Relaxed surfaces of TeSe2Be3 (P31)

Miller indices refer to the conventional cell with roughly a = 6.5 Å, c = 9.2 Å. A slab's termination, or an adsorbate's site, needn't be the most stable one. Unless it was free, the lattice is the bulk crystal's, which may come from another functional.

A (10-10) slab (18 Be, 12 Se and 6 Te atoms), relaxed in r2SCAN+rVV10 with the first 12 atoms held:
36
Lattice="6.5095 0 0 0 9.2077 0 0 0 23.6568" pbc="T T F"
Be 2.102 8.523 10.771
Se 6.507 -0.001 10.882
Be 0.106 2.262 10.889
Te 4.352 3.068 10.88
Be 4.474 5.454 10.886
Te 2.158 6.137 10.88
Se 1.059 3.069 12.78
Se 5.45 6.138 12.782
Be 5.547 8.4 12.767
Te 3.254 9.206 12.78
Be 3.189 2.385 12.883
Be 1.022 5.331 12.872
Te 6.435 9.149 6.891
Se 4.29 3.105 7.079
Se 2.165 6.064 7.088
Be 6.174 2.188 7.602
Be 1.97 8.155 7.59
Be 4.041 5.173 7.68
Be 3.21 2.281 8.842
Be 1.054 5.32 8.876
Se 3.264 0.011 8.97
Se 1.085 3.052 8.995
Se 5.46 6.17 9.01
Be 5.406 8.441 9.006
Se 0.022 0.007 14.608
Be 6.487 2.278 14.613
Se 4.365 3.105 14.635
Be 4.316 5.376 14.649
Se 2.17 6.123 14.651
Be 2.128 8.393 14.774
Be 3.067 2.051 16.017
Be 5.114 8.352 16.003
Be 0.877 5.202 16.105
Se 3.227 9.189 16.549
Te 1.023 2.953 16.743
Te 5.332 6.138 16.756

A (10-10) slab (18 Be, 12 Se and 6 Te atoms), relaxed in r2SCAN+rVV10 with the first 12 atoms held:
36
Lattice="6.5095 0 0 0 9.2077 0 0 0 23.8615" pbc="T T F"
Be 6.449 2.262 10.897
Be 4.289 5.331 10.911
Se 0.001 0 10.974
Se 4.337 3.068 11.008
Se 2.175 6.138 11.004
Be 2.115 8.401 11.094
Be 5.357 8.523 12.767
Se 3.252 -0.001 12.879
Be 3.36 2.262 12.886
Te 1.097 3.068 12.876
Be 1.219 5.454 12.882
Te 5.413 6.137 12.876
Te 4.33 3.027 7.008
Te 2.036 6.038 6.993
Se 6.432 9.181 7.201
Be 1.787 8.274 7.604
Be 6.342 2.054 7.733
Be 4.157 5.261 7.66
Te 3.27 0.008 9.143
Be 3.246 2.408 9.147
Be 1.044 5.349 9.148
Be 5.545 8.405 9.099
Se 1.097 3.087 9.161
Se 5.449 6.14 9.153
Te 0.007 0.011 14.801
Se 4.337 3.063 14.787
Se 2.211 6.161 14.782
Be 2.297 8.426 14.809
Be 4.291 5.319 14.909
Be 6.484 2.408 14.951
Be 2.947 2.083 16.154
Be 0.792 5.193 16.15
Be 5.039 8.13 16.272
Se 1.098 3.116 16.73
Se 5.363 6.031 16.73
Se 3.187 9.175 16.704

A (11-24) slab (54 Be, 36 Se and 18 Te atoms), relaxed in r2SCAN+rVV10 with the first 36 atoms held:
108
Lattice="11.2749 0 0 0 15.9461 0 0 0 23.8674" pbc="T T F"
Be 4.268 2.208 10.89
Be 0.742 12.837 10.889
Be 8.25 2.142 10.994
Se 2.501 3.54 10.995
Se 10.008 3.521 10.981
Te 6.27 3.552 11.004
Be 4.279 7.455 10.992
Be 8.236 7.465 10.999
Be 0.627 7.687 11.005
Te 6.271 8.848 10.99
Se 2.505 8.862 10.999
Se 10.006 8.879 11.01
Be 8.053 12.777 10.996
Se 2.535 14.175 10.997
Se 6.268 14.171 10.995
Te 10.008 14.173 10.996
Be 0.624 2.277 11.089
Be 4.383 12.922 11.099
Be 9.906 4.865 12.769
Be 6.379 15.495 12.768
Se 0.631 0.883 12.874
Te 4.371 0.884 12.876
Se 8.173 0.886 12.876
Be 2.613 4.799 12.873
Te 0.633 6.21 12.883
Se 4.371 6.179 12.86
Se 8.139 6.198 12.874
Be 2.598 10.123 12.878
Be 9.916 10.113 12.872
Be 6.265 10.344 12.885
Te 0.634 11.505 12.869
Se 4.369 11.536 12.89
Se 8.143 11.519 12.879
Be 2.415 15.434 12.876
Be 6.261 4.935 12.969
Be 10.021 15.579 12.979
Te 6.256 3.618 6.969
Te 9.978 9.039 6.98
Te 6.315 14.327 6.965
Se 2.529 3.626 7.198
Se 9.999 3.606 7.183
Se 6.239 8.808 7.157
Se 2.584 8.94 7.193
Se 10.054 14.139 7.17
Se 2.419 14.25 7.19
Be 0.721 7.959 7.547
Be 0.634 2.713 7.643
Be 4.281 13.284 7.559
Be 4.295 2.492 7.692
Be 8.215 2.509 7.706
Be 8.072 7.818 7.703
Be 8.24 13.127 7.704
Be 4.378 7.872 7.768
Be 0.625 13.168 7.755
Be 6.357 10.142 8.937
Be 6.269 4.976 9.028
Be 9.923 15.469 8.958
Se 4.378 0.838 9.108
Te 0.629 0.884 9.099
Se 8.137 0.864 9.134
Be 2.583 4.798 9.093
Be 9.928 4.783 9.067
Te 0.62 6.198 9.079
Se 4.371 6.178 9.144
Se 8.152 6.184 9.141
Be 2.446 10.108 9.09
Be 10.011 10.23 9.143
Se 0.635 11.466 9.118
Te 4.39 11.529 9.098
Se 8.151 11.493 9.141
Be 2.588 15.418 9.087
Be 6.269 15.531 9.112
Se 2.524 3.525 14.734
Se 2.516 8.832 14.733
Se 10.008 8.832 14.736
Se 2.487 14.159 14.738
Be 0.742 2.141 14.752
Be 8.039 2.136 14.783
Se 6.268 3.548 14.77
Te 10.02 3.498 14.754
Be 4.278 7.45 14.757
Be 8.241 7.446 14.779
Te 6.257 8.832 14.784
Be 4.276 12.769 14.777
Be 8.25 12.768 14.785
Te 6.273 14.135 14.762
Se 10.021 14.185 14.77
Be 4.393 2.293 14.899
Be 0.624 7.599 14.888
Be 0.619 12.939 14.886
Be 6.242 0.017 16.235
Be 2.377 5.169 16.163
Be 6.387 5.177 16.191
Be 10.048 5.332 16.226
Be 2.607 10.472 16.165
Be 9.92 10.466 16.169
Be 6.259 10.67 16.232
Be 2.629 15.806 16.162
Be 9.903 15.82 16.189
Se 4.392 0.993 16.714
Se 8.1 0.969 16.683
Se 0.622 6.313 16.716
Se 8.184 6.277 16.679
Se 4.365 11.6 16.676
Se 8.161 11.587 16.674
Te 0.649 0.92 16.893
Te 4.366 6.218 16.89
Te 0.623 11.549 16.914
